Relaxed surfaces of Bi24Sb2O41 (P222)

Miller indices refer to the conventional cell with roughly a = 10.3 Å, b = 10.3 Å, c = 10.4 Å. A slab's termination, or an adsorbate's site, needn't be the most stable one. Unless it was free, the lattice is the bulk crystal's, which may come from another functional.

A (111) slab (48 Bi, 82 O and 4 Sb atoms), relaxed in r2SCAN with the first 53 atoms held:
134
Lattice="14.6092 0 0 -7.3049 12.692 0 0 0 26.1153" pbc="T T F"
O 4.456 2.587 10.926
O 10.153 2.578 10.939
O 7.297 7.545 10.941
Bi 8.736 0.754 11.081
Bi 3.662 4.631 11.076
Bi 9.467 7.228 11.084
O 1.828 6.504 11.311
O -2.595 7.835 11.309
O 0.751 11.123 11.275
O 5.473 0.048 11.446
O 11.842 4.76 11.505
O 4.571 7.956 11.524
Sb 7.305 4.244 12.102
O -3.652 10.59 12.102
Bi 12.466 0.045 12.249
Bi -6.056 10.73 12.237
Bi -1.249 10.765 12.187
Bi 1.084 1.898 12.263
Bi -1.482 6.361 12.266
Bi 2.537 8.216 12.276
O 0.014 0.04 12.646
O 5.745 5.1 12.727
O 8.864 5.121 12.696
O 9.913 0.46 12.781
O 2.715 0.722 12.796
Bi 4.755 1.483 12.803
O 12.662 2.052 12.794
O 7.286 2.48 12.767
Bi 10.948 3.409 12.812
O 2.768 3.856 12.789
O 9.183 8.413 12.796
Bi 6.13 7.882 12.912
O 6.553 9.991 12.882
O 0.01 8.427 13.204
O -2.865 6.807 13.889
O 2.865 6.791 13.911
O -0.014 11.825 13.934
Bi 1.482 5.113 14.039
Bi -3.683 9.049 13.957
Bi 2.143 11.453 14.073
O 0.786 2.587 14.32
O -5.473 10.698 14.347
O 4.696 12.094 14.284
O -1.828 4.263 14.496
O 4.635 8.953 14.497
O -2.715 12.197 14.526
Sb 0 8.488 15.088
Bi 5.873 10.593 15.134
Bi 8.367 2.371 15.239
Bi -4.755 12.46 15.24
Bi -1.062 2.361 15.254
Bi 5.142 4.293 15.254
Bi 8.479 6.235 15.253
O 0.193 0.843 7.007
O 3.944 10.911 7.974
O 0.18 4.247 8.051
Bi 11.069 0.337 8.231
Bi 1.951 2.923 8.174
Bi 8.854 9.339 8.176
O -3.706 10.063 8.151
O 11.726 3.59 8.433
O 4.284 0.565 8.546
O 9.201 1.735 8.521
O 4.101 3.628 8.45
O 8.499 7.111 8.495
O 5.763 8.55 8.494
Sb 0.046 0.196 8.71
Bi 5.45 2.185 9.023
Bi 9.711 3.63 9.09
Bi 6.562 6.719 9.106
Bi 1.054 6.264 9.259
Bi -2.096 8.493 9.278
Bi 1.205 10.342 9.331
O 7.818 11.143 9.251
O 12.944 0.506 9.53
O 0.072 8.462 9.473
Bi -1.219 3.733 9.609
Bi 4.757 9.944 9.649
O 1.212 1.377 9.688
Bi -3.597 11.588 9.766
O 1.867 4.162 9.985
O -0.88 5.881 9.964
O 2.748 9.119 10.002
O -1.713 10.467 9.96
O 2.892 12.304 10.014
O 7.296 4.23 10.233
O -5.14 9.133 10.153
O 7.302 4.239 15.271
O 2.553 4.7 15.814
O 10.052 4.886 15.797
Bi -2.496 5.743 15.785
O 1.389 9.564 15.8
Bi -1.096 11.986 15.777
O 6.528 1.54 15.943
O 5.417 6.272 15.936
O 0.231 6.791 15.899
Bi 3.633 7.702 15.949
O 9.98 8.038 15.87
O -1.534 9.27 15.896
O 1.917 12.556 15.881
O 0.042 0.077 16.052
O -0.026 3.312 16.948
O -4.553 11.067 16.944
O 4.554 11.156 16.906
Bi 10.914 0.373 17.324
O 8.686 2.713 17.369
Bi 2.123 3.227 17.38
O 5.162 3.749 17.404
O 8.244 6.137 17.367
Bi 8.937 9.186 17.385
O 11.817 4.011 17.514
O 5.434 8.424 17.506
O 4.566 0.627 17.619
Sb 14.585 0.022 17.949
Bi 6.106 2.014 17.999
Bi 9.651 4.491 17.951
Bi 1.246 10.434 17.989
O 3.585 6.276 18.119
Bi 5.596 6.325 18.149
Bi -2.047 8.682 18.1
Bi 1.098 6.604 18.172
O 2.811 9.142 18.237
O 12.995 0.918 18.441
O -1.86 10.724 18.427
O 1.552 0.886 18.51
O -0.917 5.958 18.539
O 7.191 10.902 18.472
O 0.066 8.669 18.655
Bi 4.698 10.061 18.717
Bi -1.039 3.876 18.779
Bi -3.703 11.724 18.787
O 2.847 11.891 18.839
O 1.333 4.456 18.859
O -4.215 9.272 18.855
